Relaxed structures from a DFT study of interstitial H at the Σ5 (210)[001] symmetric tilt grain boundary in CsCl-type NiAl

They can include metastable forms and reference structures, such as a clean host or a free molecule. Learned potentials proposed many of the starting structures, and made any amorphous part.

A periodic cell (Al88HNi88), relaxed in r2SCAN with the first 24 atoms held:
177
Lattice="5.7275 6.4036 0 -5.7275 6.4036 0 0 0 28.8485" pbc="T T T"
Al -2.148 4.396 0.746
Al 0.716 4.396 0.746
Al 3.58 4.396 0.746
Al 0.716 10.8 0.746
Ni -3.58 6.177 1.605
Ni -0.716 6.177 1.605
Ni 2.148 6.177 1.605
Ni 5.012 6.177 1.605
Al 0.716 1.721 1.888
Al -2.148 8.125 1.888
Al 0.716 8.125 1.888
Al 3.58 8.125 1.888
Ni -2.148 4.043 27.233
Ni 0.716 4.044 27.233
Ni 3.58 4.043 27.233
Ni 0.716 10.447 27.233
Al -0.716 2.226 28.099
Al -3.58 8.63 28.099
Al -0.716 8.63 28.099
Al 2.148 8.63 28.099
Ni -5.012 6.721 28.502
Ni -2.148 6.721 28.502
Ni 0.716 6.721 28.502
Ni 3.58 6.721 28.502
Ni -0.715 3.616 2.636
Ni 2.148 3.616 2.635
Ni -0.716 10.02 2.637
Ni 2.148 10.021 2.638
Al -2.147 5.543 3.386
Al 0.717 5.543 3.387
Al 3.579 5.543 3.387
Al 0.715 11.947 3.386
Ni -0.718 1.121 3.92
Ni -3.58 7.525 3.919
Ni -0.715 7.525 3.92
Ni 2.147 7.524 3.921
Al -2.148 2.998 4.576
Al 0.715 2.998 4.576
Al -2.148 9.402 4.576
Al 0.716 9.402 4.576
Ni -3.58 4.897 5.259
Ni -0.715 4.897 5.262
Ni 2.147 4.895 5.262
Ni -0.718 11.3 5.262
Al -5.013 6.842 5.864
Al -2.148 6.842 5.864
Al 0.715 6.84 5.868
Al 3.579 6.84 5.868
Ni -0.717 2.344 6.483
Ni -3.581 8.748 6.484
Ni -0.717 8.747 6.483
Ni 2.147 8.745 6.485
Al -2.15 4.276 7.166
Al 0.713 4.278 7.171
Al 3.58 4.278 7.171
Al 0.715 10.68 7.166
Ni -3.581 6.217 7.787
Ni -0.722 6.219 7.801
Ni 2.146 6.216 7.803
Ni 5.015 6.219 7.8
Al 0.717 1.739 8.429
Al -2.152 8.143 8.429
Al 0.713 8.135 8.428
Al 3.579 8.135 8.428
Ni -0.727 3.672 9.089
Ni 2.145 3.677 9.091
Ni -0.71 10.076 9.089
Ni 2.145 10.069 9.084
Al -2.164 5.585 9.719
Al 0.705 5.579 9.726
Al 3.585 5.58 9.726
Al 0.727 11.989 9.72
Ni -0.71 1.092 10.364
Ni -3.582 7.513 10.373
Ni -0.728 7.496 10.364
Ni 2.145 7.483 10.368
Al -2.157 3.009 10.966
Al 0.709 3.03 10.974
Al -2.147 9.434 10.973
Al 0.718 9.413 10.966
Ni -0.765 4.922 11.649
Ni -0.673 11.326 11.65
Ni -3.583 4.905 11.675
Ni 2.145 4.927 11.655
Al 0.701 6.847 12.297
Al 3.588 6.848 12.298
Al -5 6.863 12.296
Al -2.165 6.863 12.296
Ni -0.728 2.371 12.812
Ni -3.582 8.798 12.849
Ni -0.711 8.775 12.812
Ni 2.143 8.757 12.811
Al 0.638 4.266 13.585
Al 3.651 4.266 13.588
Al -2.161 4.166 13.675
Al 0.723 10.571 13.675
Ni -3.581 6.061 14.088
Ni -0.768 6.111 14.067
Ni 2.144 6.089 14.062
Ni 5.058 6.112 14.066
H 2.137 3.178 14.174
Al -0.728 1.984 15.181
Al -0.712 8.388 15.181
Al 2.143 8.385 15.178
Al -3.583 8.231 15.284
Ni 0.719 6.577 16.024
Ni 3.568 6.577 16.024
Ni -5.064 6.558 16.061
Ni -2.102 6.557 16.062
Al -3.583 4.646 16.332
Al -0.699 4.619 16.322
Al 2.144 4.632 16.346
Al -0.74 11.023 16.323
Ni -2.159 2.748 17.076
Ni 0.713 2.729 17.086
Ni -2.154 9.133 17.086
Ni 0.717 9.152 17.076
Al -3.583 7.198 17.837
Al -0.699 7.225 17.831
Al 2.144 7.223 17.818
Al 4.988 7.225 17.831
Ni -2.136 5.246 18.362
Ni 0.719 5.244 18.363
Ni 3.571 5.245 18.364
Ni 0.699 11.65 18.363
Al -0.719 3.37 19.018
Al 2.145 3.366 19.02
Al -0.719 9.773 19.018
Al 2.145 9.782 19.015
Ni 0.71 1.473 19.696
Ni -2.147 7.877 19.697
Ni 0.721 7.882 19.704
Ni 3.569 7.882 19.704
Al -3.582 5.937 20.308
Al -0.714 5.94 20.31
Al 2.145 5.939 20.309
Al 5.005 5.94 20.31
Ni -2.148 4.037 20.922
Ni 0.715 4.034 20.925
Ni 3.576 4.034 20.924
Ni 0.712 10.441 20.922
Al -0.718 2.105 21.606
Al -3.581 8.506 21.604
Al -0.717 8.509 21.606
Al 2.146 8.512 21.61
Ni -5.014 6.573 22.242
Ni -2.149 6.573 22.242
Ni 0.715 6.574 22.245
Ni 3.577 6.574 22.244
Al -3.581 4.656 22.865
Al -0.717 4.656 22.865
Al 2.147 4.655 22.866
Al -0.718 11.059 22.865
Ni -2.148 2.723 23.524
Ni 0.716 2.722 23.521
Ni -2.149 9.125 23.521
Ni 0.714 9.126 23.524
Al -0.716 0.821 24.167
Al -3.58 7.224 24.166
Al -0.717 7.225 24.167
Al 2.147 7.225 24.169
Ni -2.149 5.313 24.8
Ni 0.715 5.314 24.8
Ni 3.579 5.314 24.8
Ni 0.715 11.716 24.8
Al -0.716 3.386 25.399
Al 2.147 3.386 25.398
Al -0.717 9.789 25.399
Al 2.147 9.789 25.399
Ni 0.716 1.5 26.107
Ni -2.149 7.904 26.107
Ni 0.715 7.904 26.108
Ni 3.58 7.904 26.108
Al -3.58 5.964 26.731
Al -0.716 5.964 26.731
Al 2.148 5.964 26.73
Al 5.012 5.964 26.731

A slab (Al88HNi88), relaxed in r2SCAN with the first 24 atoms held:
177
Lattice="5.7275 6.4036 0 -5.7275 6.4036 0 0 0 40.62" pbc="T T F"
Ni -2.148 4.039 18.481
Ni 0.717 4.04 18.481
Ni 3.581 4.039 18.481
Ni 0.717 10.443 18.481
Al -0.716 2.218 19.343
Al -3.579 8.622 19.343
Al -0.715 8.622 19.343
Al 2.149 8.622 19.343
Ni -5.011 6.712 19.749
Ni -2.147 6.712 19.749
Ni 0.717 6.712 19.749
Ni 3.58 6.712 19.749
Al -2.148 4.391 20.841
Al 0.717 4.391 20.841
Al 3.581 4.391 20.841
Al 0.717 10.795 20.841
Ni -3.579 6.17 21.699
Ni -0.716 6.17 21.699
Ni 2.149 6.17 21.699
Ni 5.013 6.17 21.699
Al 0.717 1.718 21.979
Al -2.147 8.121 21.979
Al 0.717 8.121 21.979
Al 3.58 8.121 21.979
Al -0.721 1.959 6.501
Al -3.585 8.362 6.501
Al -0.721 8.362 6.501
Al 2.142 8.363 6.501
Ni -5.017 6.61 7.211
Ni -2.153 6.61 7.211
Ni 0.711 6.611 7.211
Ni 3.574 6.611 7.211
Al -3.585 4.702 7.622
Al -0.721 4.702 7.622
Al 2.142 4.702 7.622
Al -0.722 11.105 7.622
Ni -2.154 2.809 8.292
Ni 0.71 2.809 8.292
Ni -2.153 9.212 8.292
Ni 0.71 9.212 8.292
Al -0.721 0.842 9.044
Al -3.584 7.245 9.044
Al -0.721 7.245 9.044
Al 2.143 7.245 9.044
Ni -2.152 5.285 9.628
Ni 0.712 5.284 9.628
Ni 3.576 5.285 9.628
Ni 0.712 11.688 9.628
Al -0.72 3.38 10.254
Al 2.144 3.38 10.254
Al -0.72 9.783 10.254
Al 2.144 9.783 10.254
Ni 0.712 1.47 10.949
Ni -2.151 7.873 10.949
Ni 0.712 7.873 10.949
Ni 3.576 7.873 10.949
Al -3.583 5.942 11.555
Al -0.719 5.942 11.555
Al 2.145 5.942 11.555
Al 5.009 5.942 11.555
Ni -2.15 4.024 12.177
Ni 0.714 4.024 12.177
Ni 3.578 4.024 12.177
Ni 0.714 10.428 12.177
Al -0.718 2.101 12.848
Al -3.582 8.504 12.848
Al -0.718 8.504 12.848
Al 2.146 8.504 12.848
Ni -5.013 6.57 13.493
Ni -2.149 6.57 13.493
Ni 0.715 6.57 13.493
Ni 3.579 6.57 13.493
Al -3.581 4.655 14.11
Al -0.717 4.655 14.11
Al 2.147 4.654 14.11
Al -0.717 11.058 14.11
Ni -2.148 2.726 14.761
Ni 0.715 2.726 14.76
Ni -2.148 9.13 14.761
Ni 0.715 9.13 14.76
Al -0.716 0.825 15.415
Al -3.58 7.229 15.415
Al -0.716 7.229 15.415
Al 2.147 7.229 15.415
Ni -2.148 5.316 16.038
Ni 0.716 5.316 16.038
Ni 3.58 5.316 16.038
Ni 0.716 11.72 16.038
Al -0.716 3.386 16.643
Al 2.148 3.386 16.643
Al -0.716 9.79 16.643
Al 2.148 9.79 16.643
Ni 0.716 1.5 17.354
Ni -2.148 7.904 17.354
Ni 0.716 7.904 17.355
Ni 3.58 7.904 17.354
Al -3.579 5.961 17.974
Al -0.715 5.961 17.974
Al 2.148 5.961 17.973
Al 5.012 5.961 17.974
Ni -0.715 3.608 22.731
Ni 2.15 3.608 22.731
Ni -0.714 10.013 22.73
Ni 2.148 10.012 22.73
Al -2.148 5.533 23.483
Al 0.717 5.533 23.483
Al 3.581 5.533 23.483
Al 0.717 11.938 23.483
Ni -0.717 1.114 24.014
Ni -3.578 7.517 24.014
Ni -0.715 7.515 24.009
Ni 2.147 7.515 24.009
Al -2.151 2.987 24.673
Al 0.717 2.987 24.672
Al -2.144 9.391 24.673
Al 0.716 9.391 24.673
Ni -3.581 4.887 25.366
Ni -0.718 4.882 25.361
Ni 2.149 4.883 25.361
Ni -0.715 11.291 25.366
Al -5.012 6.83 25.957
Al -2.145 6.828 25.957
Al 0.715 6.826 25.958
Al 3.576 6.829 25.957
Ni -0.72 2.332 26.585
Ni -3.576 8.735 26.585
Ni -0.711 8.731 26.586
Ni 2.142 8.731 26.586
Al -2.154 4.253 27.269
Al 0.715 4.255 27.263
Al 3.584 4.253 27.268
Al 0.715 10.656 27.273
Ni -3.578 6.195 27.885
Ni -0.718 6.189 27.892
Ni 2.147 6.189 27.892
Ni 5.008 6.195 27.884
Al 0.715 1.708 28.517
Al -2.141 8.111 28.52
Al 0.714 8.106 28.531
Al 3.571 8.112 28.52
Ni -0.72 3.62 29.179
Ni 2.149 3.62 29.177
Ni -0.714 10.024 29.205
Ni 2.142 10.023 29.205
Al -2.154 5.543 29.811
Al 0.714 5.546 29.805
Al 3.581 5.544 29.811
Al 0.714 11.952 29.799
Ni -0.722 1.061 30.422
Ni -3.577 7.464 30.422
Ni -0.73 7.452 30.458
Ni 2.157 7.453 30.457
Al -2.146 2.984 31.114
Al 0.713 2.991 31.1
Al -2.155 9.387 31.114
Al 0.713 9.371 31.114
Ni -3.598 4.905 31.709
Ni -0.718 4.913 31.701
Ni 2.144 4.914 31.7
Ni -0.705 11.309 31.708
Al -5.015 6.883 32.346
Al -2.181 6.858 32.415
Al 0.713 6.86 32.386
Al 3.607 6.859 32.415
Ni -0.71 2.398 32.968
Ni 2.137 2.398 32.967
Ni -0.734 8.765 32.979
Ni 2.16 8.766 32.978
Al -2.153 4.264 33.703
Al 0.714 4.26 33.713
Al 3.578 4.264 33.703
Al 0.713 10.585 33.706
Ni -3.695 6.109 34.148
Ni 5.119 6.107 34.146
Ni -0.713 6.162 34.128
Ni 2.139 6.162 34.128
H -5.016 5.821 35.097

A slab (Al88HNi88), relaxed in r2SCAN with the first 24 atoms held:
177
Lattice="5.7275 6.4036 0 -5.7275 6.4036 0 0 0 40.62" pbc="T T F"
Ni -2.148 4.039 18.481
Ni 0.717 4.04 18.481
Ni 3.581 4.039 18.481
Ni 0.717 10.443 18.481
Al -0.716 2.218 19.343
Al -3.579 8.622 19.343
Al -0.715 8.622 19.343
Al 2.149 8.622 19.343
Ni -5.011 6.712 19.749
Ni -2.147 6.712 19.749
Ni 0.717 6.712 19.749
Ni 3.58 6.712 19.749
Al -2.148 4.391 20.841
Al 0.717 4.391 20.841
Al 3.581 4.391 20.841
Al 0.717 10.795 20.841
Ni -3.579 6.17 21.699
Ni -0.716 6.17 21.699
Ni 2.149 6.17 21.699
Ni 5.013 6.17 21.699
Al 0.717 1.718 21.979
Al -2.147 8.121 21.979
Al 0.717 8.121 21.979
Al 3.58 8.121 21.979
Al -0.72 1.969 6.5
Al -3.584 8.372 6.499
Al -0.721 8.372 6.499
Al 2.144 8.373 6.5
Ni -5.015 6.62 7.21
Ni -2.152 6.62 7.21
Ni 0.712 6.621 7.21
Ni 3.576 6.621 7.21
Al -3.584 4.711 7.62
Al -0.72 4.711 7.621
Al 2.144 4.712 7.62
Al -0.72 11.115 7.62
Ni -2.152 2.818 8.291
Ni 0.712 2.818 8.292
Ni -2.153 9.222 8.291
Ni 0.711 9.222 8.291
Al -0.719 0.851 9.043
Al -3.583 7.255 9.043
Al -0.72 7.255 9.043
Al 2.144 7.255 9.043
Ni -2.151 5.293 9.627
Ni 0.714 5.294 9.628
Ni 3.577 5.294 9.627
Ni 0.713 11.697 9.627
Al -0.718 3.389 10.253
Al 2.146 3.389 10.253
Al -0.719 9.792 10.253
Al 2.145 9.792 10.253
Ni 0.714 1.478 10.948
Ni -2.15 7.881 10.948
Ni 0.713 7.881 10.948
Ni 3.577 7.882 10.948
Al -3.581 5.95 11.554
Al -0.718 5.95 11.554
Al 2.146 5.95 11.554
Al 5.01 5.95 11.554
Ni -2.149 4.032 12.176
Ni 0.715 4.032 12.176
Ni 3.579 4.032 12.176
Ni 0.715 10.435 12.176
Al -0.717 2.108 12.848
Al -3.581 8.511 12.848
Al -0.717 8.511 12.848
Al 2.147 8.511 12.847
Ni -5.012 6.577 13.492
Ni -2.148 6.577 13.492
Ni 0.716 6.576 13.492
Ni 3.579 6.577 13.492
Al -3.58 4.66 14.11
Al -0.716 4.66 14.109
Al 2.147 4.66 14.11
Al -0.716 11.064 14.11
Ni -2.148 2.731 14.76
Ni 0.716 2.731 14.76
Ni -2.148 9.134 14.76
Ni 0.716 9.135 14.76
Al -0.716 0.83 15.415
Al -3.579 7.233 15.415
Al -0.716 7.233 15.414
Al 2.148 7.233 15.414
Ni -2.148 5.32 16.038
Ni 0.716 5.32 16.038
Ni 3.58 5.32 16.038
Ni 0.716 11.724 16.038
Al -0.715 3.389 16.643
Al 2.148 3.389 16.643
Al -0.715 9.792 16.643
Al 2.148 9.792 16.643
Ni 0.716 1.502 17.354
Ni -2.147 7.906 17.354
Ni 0.716 7.906 17.354
Ni 3.58 7.906 17.354
Al -3.579 5.963 17.973
Al -0.715 5.962 17.973
Al 2.148 5.963 17.973
Al 5.012 5.962 17.974
Ni -0.715 3.609 22.729
Ni 2.148 3.609 22.731
Ni -0.714 10.014 22.731
Ni 2.15 10.013 22.731
Al -2.146 5.536 23.484
Al 0.716 5.535 23.483
Al 3.58 5.535 23.484
Al 0.718 11.938 23.484
Ni -0.715 1.114 24.012
Ni -3.581 7.518 24.013
Ni -0.716 7.519 24.011
Ni 2.15 7.518 24.012
Al -2.145 2.99 24.674
Al 0.714 2.99 24.674
Al -2.149 9.394 24.671
Al 0.719 9.394 24.672
Ni -3.576 4.888 25.364
Ni -0.716 4.889 25.367
Ni 2.144 4.889 25.364
Ni -0.716 11.289 25.362
Al -5.011 6.829 25.959
Al -2.148 6.832 25.956
Al 0.715 6.833 25.956
Al 3.579 6.829 25.959
Ni -0.716 2.328 26.59
Ni -3.583 8.738 26.586
Ni -0.717 8.741 26.579
Ni 2.15 8.738 26.586
Al -2.145 4.254 27.272
Al 0.711 4.255 27.272
Al 3.575 4.259 27.267
Al 0.719 10.662 27.267
Ni -3.574 6.193 27.89
Ni -0.718 6.198 27.89
Ni 2.14 6.194 27.889
Ni 5.011 6.189 27.889
Al 0.714 1.705 28.526
Al -2.145 8.121 28.514
Al 0.711 8.121 28.514
Al 3.58 8.109 28.526
Ni -0.717 3.61 29.201
Ni 2.141 3.619 29.193
Ni -0.717 10.043 29.184
Ni 2.151 10.023 29.193
Al -2.14 5.542 29.811
Al 0.705 5.542 29.811
Al 3.571 5.552 29.804
Al 0.721 11.955 29.805
Ni -3.559 7.474 30.426
Ni -0.718 7.476 30.421
Ni 2.123 7.475 30.425
Ni -0.718 1.06 30.453
Al -2.15 2.973 31.136
Al 0.713 2.973 31.136
Al -2.138 9.405 31.115
Al 0.701 9.405 31.115
Ni -3.571 4.905 31.702
Ni -0.718 4.87 31.728
Ni 2.134 4.905 31.7
Ni -0.719 11.343 31.722
Al -4.972 6.869 32.348
Al 3.535 6.869 32.346
Al -2.132 6.872 32.365
Al 0.695 6.872 32.364
Ni -3.538 8.801 32.985
Ni -0.718 8.802 32.999
Ni 2.101 8.801 32.985
Ni -0.719 2.338 33.103
Al -2.162 4.275 33.716
Al 0.726 4.275 33.716
Al 3.585 4.307 33.724
Al 0.705 10.71 33.725
Ni -3.549 6.197 34.117
Ni -0.718 6.18 34.123
Ni 2.113 6.197 34.117
Ni 5.007 6.307 34.078
H -0.721 1.477 34.471

A slab (Al88HNi88), relaxed in r2SCAN with the first 24 atoms held:
177
Lattice="5.7275 6.4036 0 -5.7275 6.4036 0 0 0 40.62" pbc="T T F"
Ni -2.148 4.039 18.481
Ni 0.717 4.04 18.481
Ni 3.581 4.039 18.481
Ni 0.717 10.443 18.481
Al -0.716 2.218 19.343
Al -3.579 8.622 19.343
Al -0.715 8.622 19.343
Al 2.149 8.622 19.343
Ni -5.011 6.712 19.749
Ni -2.147 6.712 19.749
Ni 0.717 6.712 19.749
Ni 3.58 6.712 19.749
Al -2.148 4.391 20.841
Al 0.717 4.391 20.841
Al 3.581 4.391 20.841
Al 0.717 10.795 20.841
Ni -3.579 6.17 21.699
Ni -0.716 6.17 21.699
Ni 2.149 6.17 21.699
Ni 5.013 6.17 21.699
Al 0.717 1.718 21.979
Al -2.147 8.121 21.979
Al 0.717 8.121 21.979
Al 3.58 8.121 21.979
Al -0.721 1.968 6.498
Al -3.585 8.372 6.498
Al -0.722 8.372 6.498
Al 2.142 8.372 6.498
Ni -5.017 6.62 7.208
Ni -2.154 6.62 7.208
Ni 0.71 6.62 7.208
Ni 3.574 6.62 7.208
Al -3.585 4.711 7.619
Al -0.722 4.711 7.619
Al 2.142 4.711 7.619
Al -0.722 11.115 7.619
Ni -2.153 2.818 8.29
Ni 0.711 2.818 8.29
Ni -2.154 9.222 8.29
Ni 0.71 9.222 8.29
Al -0.721 0.851 9.041
Al -3.585 7.254 9.041
Al -0.721 7.254 9.041
Al 2.143 7.254 9.041
Ni -2.152 5.293 9.626
Ni 0.712 5.293 9.626
Ni 3.576 5.294 9.626
Ni 0.712 11.697 9.626
Al -0.72 3.388 10.252
Al 2.144 3.388 10.252
Al -0.72 9.792 10.252
Al 2.144 9.792 10.252
Ni 0.712 1.478 10.947
Ni -2.152 7.881 10.947
Ni 0.712 7.881 10.947
Ni 3.576 7.881 10.947
Al -3.583 5.949 11.553
Al -0.719 5.949 11.553
Al 2.145 5.949 11.553
Al 5.009 5.95 11.553
Ni -2.15 4.031 12.175
Ni 0.714 4.031 12.175
Ni 3.577 4.031 12.175
Ni 0.713 10.435 12.175
Al -0.718 2.107 12.847
Al -3.582 8.511 12.847
Al -0.718 8.51 12.847
Al 2.146 8.511 12.847
Ni -5.013 6.576 13.492
Ni -2.149 6.576 13.492
Ni 0.715 6.576 13.492
Ni 3.578 6.576 13.492
Al -3.581 4.66 14.109
Al -0.717 4.66 14.109
Al 2.147 4.66 14.109
Al -0.717 11.063 14.109
Ni -2.149 2.73 14.759
Ni 0.715 2.73 14.759
Ni -2.148 9.134 14.759
Ni 0.715 9.134 14.759
Al -0.716 0.829 15.414
Al -3.58 7.233 15.414
Al -0.716 7.233 15.414
Al 2.147 7.233 15.414
Ni -2.148 5.32 16.037
Ni 0.716 5.319 16.037
Ni 3.579 5.319 16.037
Ni 0.716 11.723 16.038
Al -0.716 3.388 16.643
Al 2.148 3.388 16.643
Al -0.716 9.792 16.643
Al 2.148 9.792 16.642
Ni 0.716 1.502 17.354
Ni -2.147 7.905 17.354
Ni 0.716 7.906 17.354
Ni 3.58 7.905 17.354
Al -3.579 5.962 17.973
Al -0.716 5.962 17.973
Al 2.148 5.962 17.973
Al 5.012 5.962 17.973
Ni -0.715 3.609 22.73
Ni 2.15 3.609 22.73
Ni -0.715 10.013 22.732
Ni 2.149 10.013 22.732
Al -2.147 5.535 23.483
Al 0.716 5.535 23.483
Al 3.581 5.535 23.483
Al 0.717 11.938 23.483
Ni -0.716 1.115 24.011
Ni -3.579 7.519 24.012
Ni -0.715 7.517 24.012
Ni 2.147 7.517 24.012
Al -2.148 2.988 24.673
Al 0.716 2.99 24.672
Al -2.147 9.392 24.674
Al 0.716 9.391 24.674
Ni -3.581 4.885 25.362
Ni -0.717 4.888 25.363
Ni 2.148 4.888 25.362
Ni -0.715 11.289 25.362
Al -5.012 6.83 25.955
Al -2.149 6.83 25.957
Al 0.715 6.829 25.959
Al 3.579 6.83 25.957
Ni -0.717 2.334 26.585
Ni -3.581 8.737 26.585
Ni -0.716 8.733 26.59
Ni 2.147 8.734 26.59
Al -2.151 4.256 27.266
Al 0.715 4.258 27.267
Al 3.581 4.256 27.266
Al 0.715 10.656 27.27
Ni -3.584 6.19 27.882
Ni -0.722 6.194 27.89
Ni 2.15 6.194 27.89
Ni 5.013 6.191 27.882
Al 0.714 1.71 28.518
Al -2.153 8.111 28.524
Al 0.714 8.11 28.527
Al 3.582 8.11 28.524
Ni -0.723 3.626 29.182
Ni 2.151 3.626 29.181
Ni -0.722 10.018 29.192
Ni 2.149 10.018 29.192
Al -2.154 5.55 29.807
Al 3.581 5.55 29.807
Al 0.714 5.554 29.803
Al 0.713 11.943 29.8
Ni -0.707 1.069 30.442
Ni -3.593 7.472 30.442
Ni -0.725 7.467 30.443
Ni 2.152 7.467 30.443
Al -2.135 2.985 31.128
Al 0.713 3.002 31.09
Al -2.167 9.388 31.128
Al 0.713 9.385 31.127
Ni -3.573 4.894 31.701
Ni -0.71 4.92 31.707
Ni 2.135 4.919 31.707
Ni -0.729 11.297 31.7
Al -5.015 6.816 32.344
Al -2.171 6.883 32.375
Al 0.713 6.893 32.391
Al 3.597 6.883 32.374
Ni -0.642 2.381 33.034
Ni 2.067 2.381 33.035
Ni -0.742 8.79 32.996
Ni 2.168 8.79 32.996
Al -2.145 4.278 33.71
Al 3.571 4.278 33.709
Al 0.713 4.378 33.715
Al 0.713 10.652 33.718
H 0.712 2.485 34.031
Ni -3.593 6.162 34.116
Ni -0.757 6.224 34.125
Ni 2.183 6.223 34.125
Ni 5.018 6.162 34.116
